Relaxed point defects in CaSb4Te7 (P-3m1)

Each is one defect in a periodic cell, named by the atoms that it adds and removes. Nearby atoms may have rearranged, and its site needn't be the most stable one. Unless it was free, the lattice is the bulk crystal's, which may come from another functional.

One Te vacancy (Ca7Sb28Te48, charge +2), relaxed in r2SCAN+rVV10:
83
Lattice="8.6343 7.4775 0 10.7928 -3.7387 0 -4.3171 0 -24.4342" pbc="T T T"
Ca 6.473 -3.735 -24.422
Ca -0.001 0.007 -24.42
Ca 4.317 0.002 -24.42
Ca 8.633 0 -24.421
Ca 2.163 3.741 -24.419
Ca 6.48 3.747 -24.422
Ca 10.794 3.737 -24.42
Te 4.31 -2.486 -22.484
Te 10.787 1.246 -22.479
Te -2.164 1.255 -22.489
Te 2.155 1.258 -22.481
Te 6.473 1.256 -22.482
Te 4.322 4.996 -22.484
Te 8.638 4.998 -22.483
Sb 2.159 -1.249 -20.488
Sb 6.477 -1.244 -20.504
Sb 0.002 2.493 -20.491
Sb 4.317 2.493 -20.499
Sb 8.636 2.501 -20.495
Sb 12.957 2.49 -20.5
Sb 6.478 6.233 -20.489
Te 0 -0.022 -18.814
Te 4.321 -0.008 -18.833
Te 8.625 -0.008 -18.839
Te 2.153 3.72 -18.832
Te 6.471 3.735 -18.831
Te 10.797 3.724 -18.83
Te 15.1 3.72 -18.828
Te 4.345 -2.465 -15.911
Te 8.633 -2.425 -15.938
Te 10.794 1.246 -15.923
Te 2.172 1.268 -15.898
Te 6.454 1.267 -15.935
Te 4.298 4.985 -15.902
Te 8.642 5.015 -15.949
Sb 8.591 2.443 -14.353
Sb 2.231 -1.242 -14.305
Sb 6.433 6.295 -14.332
Sb 6.478 -1.246 -14.193
Sb 10.765 -1.182 -14.2
Sb 4.259 2.448 -14.163
Sb 13.012 2.46 -14.183
Te 4.3 -0.002 -12.267
Te 8.66 0.023 -12.268
Te 15.11 3.709 -12.291
Te 12.944 -0.002 -12.229
Te 6.493 3.716 -12.156
Te -0.069 0.005 -12.145
Te 10.84 3.777 -12.123
Sb 6.488 1.434 -10.383
Sb 8.82 -2.571 -10.345
Sb 12.793 4.851 -10.321
Sb 2.246 1.249 -10.24
Sb 10.766 1.179 -10.214
Sb 4.288 5.041 -10.236
Sb 8.636 4.982 -10.133
Te 10.821 -1.321 -8.571
Te 4.34 2.526 -8.592
Te 8.612 2.458 -8.554
Te 12.893 2.463 -8.553
Te 6.482 6.24 -8.548
Te 10.808 6.188 -8.548
Te 0.011 0.013 -5.569
Te 4.349 0.01 -5.591
Te 8.615 0.004 -5.594
Te 12.952 0.02 -5.582
Te 6.485 3.757 -5.572
Te 10.792 3.756 -5.568
Te 15.115 3.791 -5.595
Sb 8.631 -2.483 -3.91
Sb 2.167 1.246 -3.917
Sb 6.477 1.246 -3.905
Sb 10.782 1.246 -3.915
Sb 15.11 1.264 -3.922
Sb 8.636 4.988 -3.902
Sb 12.955 4.994 -3.909
Te 6.478 -1.251 -1.908
Te 10.799 -1.253 -1.913
Te 4.321 2.499 -1.912
Te 8.642 2.491 -1.904
Te 12.951 2.487 -1.911
Te 17.267 2.483 -1.91
Te 10.797 6.233 -1.909

One Te vacancy (Ca7Sb28Te48, charge -2), relaxed in r2SCAN+rVV10:
83
Lattice="8.6343 7.4775 0 10.7928 -3.7387 0 -4.3171 0 -24.4342" pbc="T T T"
Te 4.305 -2.516 -22.529
Te -2.173 1.226 -22.524
Te 2.14 1.218 -22.526
Te 6.462 1.215 -22.528
Te 10.779 1.216 -22.531
Te 4.313 4.958 -22.535
Te 8.625 4.953 -22.524
Sb 2.159 -1.288 -20.488
Sb 6.47 -1.278 -20.486
Sb -0.018 2.444 -20.485
Sb 4.301 2.464 -20.506
Sb 8.639 2.454 -20.503
Sb 12.932 2.464 -20.504
Sb 6.462 6.196 -20.496
Te -0.008 -0.068 -18.823
Te 4.302 -0.038 -18.83
Te 8.623 -0.048 -18.812
Te 2.139 3.688 -18.837
Te 6.471 3.688 -18.847
Te 10.782 3.677 -18.832
Te 15.092 3.684 -18.841
Te 4.334 -2.44 -15.959
Te 8.63 -2.483 -15.93
Te 4.338 4.954 -15.939
Te 2.146 1.299 -15.843
Te 6.47 1.307 -15.825
Te 10.814 1.349 -15.777
Te 8.659 5.007 -15.845
Sb 6.48 -1.264 -14.428
Sb 2.012 -1.188 -14.218
Sb 13.337 2.631 -14.212
Sb 10.865 -1.095 -14.112
Sb 8.728 2.632 -14.113
Sb 5.809 6.535 -14.073
Sb 4.353 2.402 -14
Te -0.029 0.001 -12.264
Te 12.966 0.098 -12.271
Te 4.351 -0.023 -12.218
Te 8.654 0.017 -12.192
Te 6.403 3.849 -12.206
Te 10.838 3.803 -12.212
Sb 10.699 1.312 -10.375
Sb 6.388 1.417 -10.352
Sb 13.693 4.522 -10.392
Sb 2.217 1.194 -10.313
Sb 8.789 5.079 -10.296
Sb 15.099 1.673 -10.165
Sb 8.709 -2.441 -10.147
Te 6.514 -1.288 -8.582
Te 2.16 -1.199 -8.628
Te 10.816 -1.239 -8.617
Te 4.309 2.441 -8.605
Te 8.622 2.525 -8.622
Te 12.884 2.556 -8.478
Te 6.504 6.26 -8.498
Te -0.011 -0.003 -5.605
Te 4.303 -0.016 -5.615
Te 8.624 0 -5.604
Te 12.94 -0.005 -5.611
Te 6.46 3.721 -5.61
Te 15.108 3.737 -5.6
Te 10.762 3.752 -5.601
Sb 8.632 -2.521 -3.935
Sb 2.143 1.208 -3.937
Sb 6.457 1.21 -3.942
Sb 10.776 1.234 -3.94
Sb 15.096 1.226 -3.943
Sb 8.603 4.962 -3.941
Sb 12.942 4.969 -3.944
Te 6.455 -1.283 -1.902
Te 10.776 -1.282 -1.914
Te 12.937 2.448 -1.913
Te 4.303 2.459 -1.91
Te 8.62 2.459 -1.912
Te 17.25 2.455 -1.905
Te 10.774 6.196 -1.91
Ca 4.299 -0.03 -0.001
Ca 8.619 -0.03 -0.001
Ca 12.935 -0.032 -0.003
Ca 6.463 3.703 0.001
Ca 10.784 3.701 0.002
Ca 15.094 3.706 0.002
Ca 8.62 7.449 0

One Te vacancy (Ca7Sb28Te48, charge -1, atomic moments summing to 0.5 μB), relaxed in r2SCAN+rVV10:
83
Lattice="8.6343 7.4775 0 10.7928 -3.7387 0 -4.3171 0 -24.4342" pbc="T T T"
Te 4.3 -2.499 -22.523
Te -2.187 1.237 -22.515
Te 2.132 1.238 -22.53
Te 6.447 1.232 -22.529
Te 10.768 1.237 -22.524
Te 4.293 4.983 -22.523
Te 8.605 4.975 -22.522
Sb 2.148 -1.266 -20.507
Sb 6.459 -1.262 -20.492
Sb -0.014 2.472 -20.5
Sb 4.295 2.472 -20.507
Sb 8.617 2.471 -20.509
Sb 12.935 2.474 -20.504
Sb 6.458 6.213 -20.498
Te -0.014 -0.043 -18.843
Te 4.291 -0.025 -18.84
Te 8.63 -0.022 -18.821
Te 2.129 3.708 -18.838
Te 6.451 3.696 -18.839
Te 10.745 3.709 -18.84
Te 15.079 3.706 -18.836
Te 8.655 -2.463 -15.954
Te 12.903 5.001 -15.952
Te 4.328 4.965 -15.909
Te 6.487 1.184 -15.784
Te 2.166 1.289 -15.835
Te 8.513 5.086 -15.751
Te 10.883 1.395 -15.747
Sb 6.461 -1.368 -14.394
Sb 2.12 -1.163 -14.161
Sb 13.212 2.557 -14.171
Sb 6.266 6.349 -14.209
Sb 10.882 -1.129 -14.12
Sb 4.363 2.403 -14.042
Sb 8.685 2.576 -13.989
Te -0.002 0.016 -12.265
Te 12.974 0.076 -12.274
Te 4.331 -0.033 -12.234
Te 8.647 0.003 -12.22
Te 6.428 3.798 -12.209
Te 10.815 3.781 -12.216
Sb 13.706 4.488 -10.459
Sb 10.718 1.27 -10.388
Sb 2.277 1.171 -10.267
Sb 6.422 1.364 -10.293
Sb 8.782 5.068 -10.273
Sb 15.097 1.711 -10.228
Sb 8.741 -2.464 -10.137
Te 6.504 -1.323 -8.609
Te 2.178 -1.229 -8.634
Te 10.813 -1.234 -8.622
Te 4.334 2.432 -8.6
Te 8.617 2.5 -8.625
Te 12.885 2.55 -8.536
Te 6.496 6.263 -8.516
Te -0.024 0.014 -5.594
Te 4.296 -0.014 -5.607
Te 8.606 0.006 -5.606
Te 12.935 0.005 -5.619
Te 6.456 3.739 -5.605
Te 15.094 3.744 -5.59
Te 10.755 3.765 -5.598
Sb 8.625 -2.507 -3.929
Sb 2.141 1.221 -3.936
Sb 6.45 1.221 -3.941
Sb 10.769 1.245 -3.949
Sb 15.089 1.237 -3.941
Sb 8.597 4.975 -3.931
Sb 12.936 4.978 -3.935
Te 6.444 -1.265 -1.907
Te 10.766 -1.264 -1.929
Te 4.295 2.478 -1.917
Te 8.612 2.471 -1.923
Te 12.923 2.458 -1.921
Te 17.236 2.475 -1.912
Te 10.764 6.216 -1.918
Ca 4.287 -0.008 -0.001
Ca 8.609 -0.015 -0.004
Ca 12.927 -0.021 -0.002
Ca 6.452 3.724 -0.002
Ca 10.77 3.72 -0.003
Ca 15.08 3.724 0.001
Ca 19.405 3.731 -0.003

One Ca vacancy (Ca6Sb28Te49, charge -2), relaxed in r2SCAN+rVV10:
83
Lattice="8.6343 7.4775 0 10.7928 -3.7387 0 -4.3171 0 -24.4342" pbc="T T T"
Te 4.331 -2.491 -22.472
Te -2.174 1.239 -22.482
Te 2.153 1.253 -22.549
Te 6.475 1.257 -22.549
Te 10.787 1.251 -22.542
Te 4.305 5.028 -22.491
Te 8.632 4.995 -22.543
Sb 2.277 -1.286 -20.586
Sb -0.101 2.404 -20.59
Sb 4.287 2.628 -20.607
Sb 6.437 -1.236 -20.506
Sb 8.631 2.495 -20.514
Sb 12.962 2.456 -20.506
Sb 6.495 6.258 -20.512
Te 4.304 -0.031 -18.857
Te 8.624 -0.009 -18.861
Te 2.187 3.731 -18.855
Te 6.474 3.722 -18.864
Te 10.782 3.72 -18.858
Te 15.099 3.727 -18.85
Te -0.04 0.01 -18.849
Te 8.632 -2.461 -15.877
Te 2.16 1.265 -15.884
Te 6.477 1.271 -15.881
Te 10.8 1.27 -15.879
Te 4.325 5.011 -15.879
Te 8.634 5.015 -15.88
Te 12.954 5.004 -15.879
Sb 2.152 -1.246 -14.186
Sb 6.469 -1.248 -14.188
Sb 10.784 -1.249 -14.182
Sb 4.306 2.489 -14.185
Sb 8.629 2.493 -14.189
Sb 12.945 2.496 -14.178
Sb 6.458 6.229 -14.185
Te 0.003 0 -12.218
Te 4.317 0.003 -12.216
Te 8.632 -0.002 -12.216
Te 2.158 3.739 -12.217
Te 6.477 3.74 -12.218
Te 10.793 3.736 -12.217
Te 15.107 3.739 -12.216
Sb 2.166 1.243 -10.256
Sb 4.325 4.988 -10.252
Sb 8.652 -2.49 -10.249
Sb 6.481 1.246 -10.245
Sb 10.803 1.25 -10.25
Sb 8.64 4.987 -10.246
Sb 12.959 4.986 -10.247
Te 2.156 -1.265 -8.556
Te 6.476 -1.276 -8.553
Te 10.785 -1.273 -8.555
Te 4.309 2.469 -8.555
Te 8.632 2.468 -8.553
Te 12.949 2.474 -8.55
Te 6.477 6.201 -8.556
Te 0.011 0.013 -5.585
Te 4.327 0.018 -5.578
Te 8.637 0.017 -5.574
Te 12.922 0.008 -5.583
Te 6.484 3.748 -5.578
Te 15.151 3.727 -5.59
Te 10.806 3.769 -5.581
Sb 8.615 -2.518 -3.928
Sb 6.478 1.245 -3.927
Sb 2.148 1.284 -3.933
Sb 15.21 1.333 -3.85
Sb 8.672 4.974 -3.933
Sb 12.834 5.023 -3.854
Sb 10.823 1.111 -3.832
Te 17.285 2.5 -1.96
Te 10.779 6.229 -1.97
Te 6.475 -1.257 -1.898
Te 10.805 -1.29 -1.95
Te 4.322 2.487 -1.899
Te 8.634 2.481 -1.893
Te 12.958 2.486 -1.892
Ca 4.274 0.002 -0.007
Ca 8.655 -0.04 -0.006
Ca 12.931 -0.035 -0.002
Ca 15.153 3.736 0.001
Ca 6.495 3.774 -0.005
Ca 10.772 3.777 -0.002

One Sb vacancy (Ca7Sb27Te49, charge -3), relaxed in r2SCAN+rVV10:
83
Lattice="8.6343 7.4775 0 10.7928 -3.7387 0 -4.3171 0 -24.4342" pbc="T T T"
Ca 6.477 -3.735 -24.429
Ca -0.001 0.007 -24.43
Ca 4.317 -0.005 -24.429
Ca 8.635 0 -24.428
Ca 2.163 3.74 -24.425
Ca 6.473 3.74 -24.428
Ca 10.793 3.732 -24.429
Te 4.312 -2.495 -22.53
Te -2.158 1.258 -22.526
Te 2.158 1.254 -22.52
Te 6.466 1.251 -22.529
Te 10.793 1.251 -22.518
Te 4.317 4.999 -22.519
Te 8.634 5 -22.529
Sb 6.469 -1.251 -20.491
Sb 2.144 -1.242 -20.471
Sb -0.002 2.482 -20.476
Sb 4.328 2.488 -20.474
Sb 8.643 2.5 -20.47
Sb 12.946 2.495 -20.474
Sb 6.478 6.218 -20.469
Te 0.003 -0.025 -18.802
Te 4.319 -0.028 -18.809
Te 8.617 -0.025 -18.817
Te 2.152 3.715 -18.812
Te 6.472 3.726 -18.804
Te 10.778 3.714 -18.804
Te 15.103 3.724 -18.806
Te 2.216 1.237 -15.867
Te 10.75 1.221 -15.872
Te 4.309 5.044 -15.875
Te 8.633 -2.458 -15.813
Te 6.462 1.25 -15.832
Te 8.629 5.021 -15.848
Te 12.976 4.999 -15.799
Sb 2.237 -1.322 -14.211
Sb 10.717 -1.312 -14.215
Sb 8.523 2.449 -14.233
Sb 4.381 2.462 -14.233
Sb 12.915 2.572 -14.245
Sb 6.489 6.333 -14.228
Te -0.007 -0.012 -12.211
Te 4.353 -0.006 -12.209
Te 8.626 -0.032 -12.211
Te 2.161 3.736 -12.182
Te 6.492 3.741 -12.219
Te 10.801 3.737 -12.21
Te 15.088 3.786 -12.211
Sb 2.291 1.225 -10.352
Sb 4.272 5.106 -10.384
Sb 8.667 -2.496 -10.266
Sb 10.737 1.131 -10.346
Sb 6.465 1.275 -10.279
Sb 12.962 4.961 -10.264
Sb 8.644 4.975 -10.24
Te 6.479 -1.256 -8.58
Te 10.771 -1.269 -8.566
Te 4.326 2.455 -8.587
Te 8.623 2.461 -8.568
Te 12.977 2.477 -8.586
Te 6.483 6.207 -8.572
Te 10.789 6.192 -8.565
Te 0.007 0.026 -5.612
Te 4.323 0.016 -5.614
Te 8.637 0.02 -5.614
Te 12.959 0.022 -5.618
Te 6.482 3.758 -5.609
Te 10.801 3.761 -5.617
Te 15.12 3.766 -5.619
Sb 8.628 -2.488 -3.946
Sb 6.478 1.246 -3.948
Sb 10.792 1.249 -3.95
Sb 2.161 1.252 -3.948
Sb 15.11 1.253 -3.949
Sb 8.637 4.991 -3.947
Sb 12.953 4.991 -3.947
Te 6.474 -1.26 -1.901
Te 10.8 -1.252 -1.906
Te 4.325 2.492 -1.904
Te 8.636 2.484 -1.907
Te 12.952 2.483 -1.902
Te 17.273 2.483 -1.907
Te 10.795 6.225 -1.907

One interstitial Te atom (Ca7Sb28Te50, charge -2), relaxed in r2SCAN+rVV10:
85
Lattice="8.6343 7.4775 0 10.7928 -3.7387 0 -4.3171 0 -24.4342" pbc="T T T"
Te 10.844 1.215 -22.652
Te 6.497 1.307 -22.66
Te 8.72 4.963 -22.668
Te 4.358 -2.488 -22.642
Te 2.201 1.248 -22.59
Te -2.097 1.285 -22.644
Te 4.361 4.979 -22.629
Sb 6.538 -1.198 -20.723
Sb 12.966 2.476 -20.682
Sb 6.587 6.212 -20.749
Sb 2.214 -1.254 -20.595
Sb 0.059 2.494 -20.554
Sb 4.365 2.478 -20.586
Sb 8.703 2.479 -20.64
Te 15.203 3.769 -19.211
Te 0.053 -0.056 -18.968
Te 4.369 -0.039 -18.952
Te 6.583 3.737 -19.03
Te 10.839 3.693 -18.959
Te 8.655 -0.024 -18.95
Te 2.213 3.737 -18.922
Te 14.89 3.24 -15.998
Te 9.267 -2.43 -15.859
Te 5.022 4.087 -15.89
Te 6.39 1.105 -15.818
Te 3.701 -2.184 -15.674
Te 10.785 1.369 -15.664
Te 8.664 5.062 -15.621
Te 2.139 1.359 -15.548
Sb 6.567 -1.594 -14.827
Sb 6.387 6.276 -14.23
Sb 12.717 2.839 -14.01
Sb 10.857 -1.081 -13.912
Sb 8.537 2.477 -13.939
Sb 1.869 -1.124 -13.799
Sb 4.301 2.299 -13.824
Te 8.539 0.02 -12.053
Te -0.255 0.14 -11.962
Te 13.059 0.115 -12.047
Te 6.468 3.795 -11.999
Te 10.615 3.806 -12.008
Te 4.295 -0.148 -11.921
Te 15.005 3.795 -11.892
Sb 2.215 1.197 -10.119
Sb 10.663 1.166 -10.15
Sb 6.366 1.305 -10.089
Sb 4.236 5.155 -10.132
Sb 8.541 -2.442 -10.027
Sb 12.927 4.974 -9.951
Sb 8.513 5.058 -10.047
Te 10.743 -1.218 -8.428
Te 4.25 2.441 -8.401
Te 12.891 2.407 -8.374
Te 8.588 2.504 -8.447
Te 10.693 6.251 -8.352
Te 6.374 -1.203 -8.325
Te 6.44 6.3 -8.336
Te 8.636 0.023 -5.662
Te 6.487 3.762 -5.67
Te 10.817 3.766 -5.657
Te 15.112 3.772 -5.651
Te 4.308 0.029 -5.648
Te 12.972 0.01 -5.645
Te 0.01 0.05 -5.641
Sb 8.636 -2.487 -3.992
Sb 6.48 1.247 -4.002
Sb 10.806 1.245 -4.001
Sb 15.124 1.247 -4
Sb 2.17 1.255 -3.977
Sb 8.643 4.995 -4.006
Sb 12.961 5.002 -3.99
Te 6.49 -1.253 -1.962
Te 10.796 -1.246 -1.961
Te 4.34 2.489 -1.959
Te 8.655 2.487 -1.987
Te 12.971 2.49 -1.98
Te 17.3 2.475 -1.971
Te 10.807 6.233 -1.965
Ca 0.032 0.003 -0.084
Ca 4.358 0.002 -0.087
Ca 8.65 0.01 -0.086
Ca 12.967 0.015 -0.109
Ca 6.515 3.716 -0.091
Ca 15.159 3.713 -0.112
Ca 10.825 3.753 -0.116

One interstitial Te atom (Ca7Sb28Te50, charge -1, atomic moments summing to 0.5 μB), loosely relaxed in r2SCAN+rVV10:
85
Lattice="8.6343 7.4775 0 10.7928 -3.7387 0 -4.3171 0 -24.4342" pbc="T T T"
Te 4.363 -2.479 -22.608
Te 10.87 1.225 -22.624
Te -2.093 1.302 -22.61
Te 2.199 1.258 -22.572
Te 6.497 1.306 -22.642
Te 4.365 4.996 -22.596
Te 8.714 4.984 -22.638
Sb 6.543 -1.198 -20.68
Sb 8.713 2.482 -20.654
Sb 6.585 6.245 -20.725
Sb 2.216 -1.246 -20.582
Sb 4.371 2.487 -20.582
Sb 12.984 2.493 -20.637
Sb 0.074 2.507 -20.532
Te 15.213 3.786 -19.134
Te 0.064 -0.043 -18.951
Te 6.608 3.737 -19.05
Te 10.823 3.702 -18.951
Te 4.368 -0.023 -18.935
Te 8.661 -0.004 -18.932
Te 2.225 3.753 -18.896
Te 5.085 4.077 -15.975
Te 9.134 -2.468 -15.901
Te 14.766 2.948 -15.94
Te 3.752 -2.262 -15.772
Te 6.422 1.109 -15.762
Te 10.75 1.358 -15.708
Te 2.143 1.356 -15.623
Te 8.676 5.065 -15.637
Sb 6.49 -1.609 -14.792
Sb 6.505 6.275 -14.102
Sb 10.827 -1.108 -14.018
Sb 12.644 2.76 -13.959
Sb 1.928 -1.113 -13.881
Sb 8.535 2.453 -13.93
Sb 4.273 2.321 -13.835
Te 8.554 0.003 -12.097
Te -0.233 0.101 -12.056
Te 13.009 0.106 -12.093
Te 4.305 -0.112 -11.967
Te 6.452 3.793 -12.041
Te 10.598 3.844 -11.997
Te 15.006 3.8 -11.948
Sb 10.659 1.193 -10.172
Sb 4.231 5.148 -10.174
Sb 2.219 1.221 -10.139
Sb 6.398 1.277 -10.139
Sb 8.528 -2.47 -10.037
Sb 12.915 4.96 -10.017
Sb 8.523 5.054 -10.049
Te 10.736 -1.203 -8.455
Te 4.256 2.464 -8.461
Te 8.58 2.506 -8.461
Te 2.075 -1.218 -8.383
Te 6.391 -1.209 -8.382
Te 12.89 2.427 -8.407
Te 6.412 6.277 -8.356
Te 4.315 0.031 -5.622
Te 8.641 0.032 -5.636
Te 12.972 0.016 -5.633
Te 0.012 0.06 -5.623
Te 6.486 3.771 -5.644
Te 10.813 3.773 -5.642
Te 15.11 3.78 -5.629
Sb 8.638 -2.482 -3.972
Sb 2.17 1.263 -3.956
Sb 6.488 1.255 -3.983
Sb 10.81 1.254 -3.985
Sb 15.12 1.253 -3.981
Sb 8.649 5.005 -3.987
Sb 12.96 5.004 -3.97
Te 6.489 -1.246 -1.954
Te 10.8 -1.234 -1.954
Te 4.342 2.504 -1.954
Te 8.66 2.495 -1.976
Te 12.975 2.503 -1.966
Te 17.302 2.489 -1.966
Te 10.806 6.242 -1.956
Ca 0.034 0.015 -0.058
Ca 4.357 0.016 -0.066
Ca 8.648 0.014 -0.062
Ca 12.978 0.029 -0.082
Ca 6.527 3.729 -0.072
Ca 15.163 3.727 -0.076
Ca 10.826 3.764 -0.086

One interstitial Ca atom (Ca8Sb28Te49, charge +2), relaxed in r2SCAN+rVV10:
85
Lattice="8.6343 7.4775 0 10.7928 -3.7387 0 -4.3171 0 -24.4342" pbc="T T T"
Te 4.298 -2.513 -22.672
Te -2.208 1.184 -22.732
Te 2.208 1.201 -22.725
Te 6.49 1.224 -22.682
Te 10.795 1.269 -22.736
Te 4.307 4.964 -22.683
Te 8.617 4.972 -22.696
Ca -0.008 2.46 -20.984
Sb 2.2 -1.278 -20.675
Sb 6.43 -1.338 -20.701
Sb 4.417 2.39 -20.731
Sb 12.928 2.487 -20.699
Sb 8.66 2.571 -20.721
Sb 6.392 6.187 -20.709
Te 8.505 0.041 -19.061
Te 2.283 3.753 -19.059
Te -0.027 -0.146 -19.019
Te 4.316 -0.059 -19.007
Te 6.486 3.69 -19.041
Te 10.802 3.716 -19.005
Te 15.088 3.701 -19.011
Sb 0 2.527 -17.521
Te 4.312 -2.429 -15.812
Te 6.429 1.334 -15.82
Te 10.802 1.288 -15.771
Te 8.632 4.987 -15.816
Te 4.366 5.067 -15.817
Te 8.626 -2.419 -15.732
Te 2.16 1.282 -15.746
Sb 2.119 -1.307 -14.087
Sb 6.372 -1.12 -14.086
Sb 8.551 2.54 -14.109
Sb 4.348 2.606 -14.101
Sb 13.059 2.573 -14.094
Sb 6.514 6.214 -14.099
Sb 10.784 -1.207 -13.857
Te 4.306 0.05 -12.18
Te 6.475 3.769 -12.202
Te 10.787 3.756 -12.173
Te 15.116 3.771 -12.176
Te 0.009 0.011 -12.132
Te 8.605 0.035 -12.13
Te 12.967 0.068 -12.127
Sb 8.654 -2.443 -10.177
Sb 2.161 1.312 -10.176
Sb 10.795 1.283 -10.193
Sb 12.955 5.036 -10.246
Sb 4.324 5.066 -10.154
Sb 6.457 1.27 -10.146
Sb 8.677 5.011 -10.141
Te 10.791 -1.251 -8.5
Te 2.168 -1.231 -8.52
Te 6.455 -1.245 -8.521
Te 4.307 2.513 -8.499
Te 8.624 2.485 -8.5
Te 12.949 2.52 -8.533
Te 6.491 6.247 -8.496
Te 0.004 -0.013 -5.728
Te 4.313 -0.012 -5.734
Te 8.631 -0.012 -5.74
Te 12.95 -0.009 -5.729
Te 6.474 3.732 -5.726
Te 10.791 3.728 -5.734
Te 15.114 3.728 -5.732
Sb 8.632 -2.525 -4.076
Sb 2.156 1.214 -4.074
Sb 6.469 1.213 -4.083
Sb 10.784 1.221 -4.077
Sb 15.104 1.216 -4.079
Sb 8.633 4.958 -4.07
Sb 12.948 4.951 -4.078
Te 6.479 -1.285 -2.095
Te 10.795 -1.283 -2.089
Te 4.323 2.458 -2.086
Te 8.634 2.459 -2.098
Te 12.932 2.454 -2.095
Te 17.26 2.459 -2.095
Te 10.797 6.194 -2.093
Ca 4.329 -0.033 -0.19
Ca 8.637 -0.025 -0.196
Ca 12.957 -0.035 -0.19
Ca 6.481 3.708 -0.185
Ca 10.785 3.71 -0.185
Ca 15.088 3.712 -0.199
Ca 8.624 7.438 -0.198

One interstitial Sb atom (Ca7Sb29Te49, charge +3), relaxed in r2SCAN+rVV10:
85
Lattice="8.6343 7.4775 0 10.7928 -3.7387 0 -4.3171 0 -24.4342" pbc="T T T"
Te 4.312 -2.491 -22.585
Te -2.168 1.23 -22.623
Te 2.169 1.239 -22.624
Te 6.471 1.239 -22.589
Te 10.793 1.263 -22.623
Te 4.314 5.003 -22.589
Te 8.637 4.991 -22.593
Sb 0.004 2.481 -20.878
Sb 8.666 2.604 -20.655
Sb 2.221 -1.261 -20.593
Sb 6.444 -1.321 -20.61
Sb 4.423 2.412 -20.649
Sb 12.922 2.533 -20.611
Sb 6.373 6.186 -20.632
Te 2.175 3.719 -19.066
Te -0.018 -0.037 -19.027
Te 8.611 0.007 -19.048
Te 6.477 3.706 -18.955
Te 4.342 -0.045 -18.926
Te 10.785 3.747 -18.926
Te 15.078 3.699 -18.923
Sb -0.005 2.518 -17.271
Te 6.442 1.293 -15.773
Te 4.353 5.032 -15.766
Te 8.635 4.966 -15.77
Te 8.619 -2.449 -15.652
Te 2.177 1.235 -15.668
Te 10.804 1.305 -15.694
Te 12.947 5.009 -15.744
Sb 8.537 2.491 -14.056
Sb 4.348 2.574 -14.051
Sb 6.527 6.16 -14.051
Sb 2.118 -1.373 -14.026
Sb 6.353 -1.145 -14.023
Sb 13.075 2.533 -14.024
Sb 10.78 -1.254 -13.721
Te 6.473 3.744 -12.154
Te -0.003 -0.026 -12.079
Te 4.304 0.018 -12.128
Te 8.605 0.013 -12.074
Te 12.978 0.024 -12.072
Te 10.784 3.715 -12.109
Te 15.123 3.743 -12.119
Sb 12.958 4.99 -10.195
Sb 8.652 -2.483 -10.097
Sb 6.446 1.228 -10.074
Sb 10.793 1.242 -10.122
Sb 2.169 1.265 -10.098
Sb 4.329 5.036 -10.088
Sb 8.689 4.954 -10.065
Te 6.448 -1.267 -8.452
Te 12.951 2.483 -8.469
Te 2.17 -1.267 -8.448
Te 10.799 -1.283 -8.434
Te 8.624 2.441 -8.425
Te 4.306 2.486 -8.427
Te 6.498 6.218 -8.43
Te 0.005 0.005 -5.654
Te 4.318 0.007 -5.663
Te 8.634 0.012 -5.665
Te 12.95 0.009 -5.658
Te 15.11 3.747 -5.659
Te 6.48 3.75 -5.662
Te 10.795 3.751 -5.652
Sb 8.631 -2.502 -4.006
Sb 2.163 1.231 -4.002
Sb 6.47 1.248 -4.011
Sb 10.787 1.245 -4.003
Sb 15.106 1.234 -4.008
Sb 8.635 4.978 -3.998
Sb 12.953 4.976 -4.004
Te 6.482 -1.256 -2.016
Te 10.798 -1.263 -2.011
Te 4.32 2.479 -2.007
Te 8.636 2.484 -2.01
Te 12.942 2.476 -2.015
Te 17.268 2.48 -2.013
Te 10.795 6.207 -2.008
Ca 4.323 -0.014 -0.126
Ca 8.644 -0.007 -0.131
Ca 12.948 -0.01 -0.121
Ca 6.482 3.736 -0.116
Ca 10.792 3.73 -0.094
Ca 15.096 3.741 -0.137
Ca 8.63 7.461 -0.131
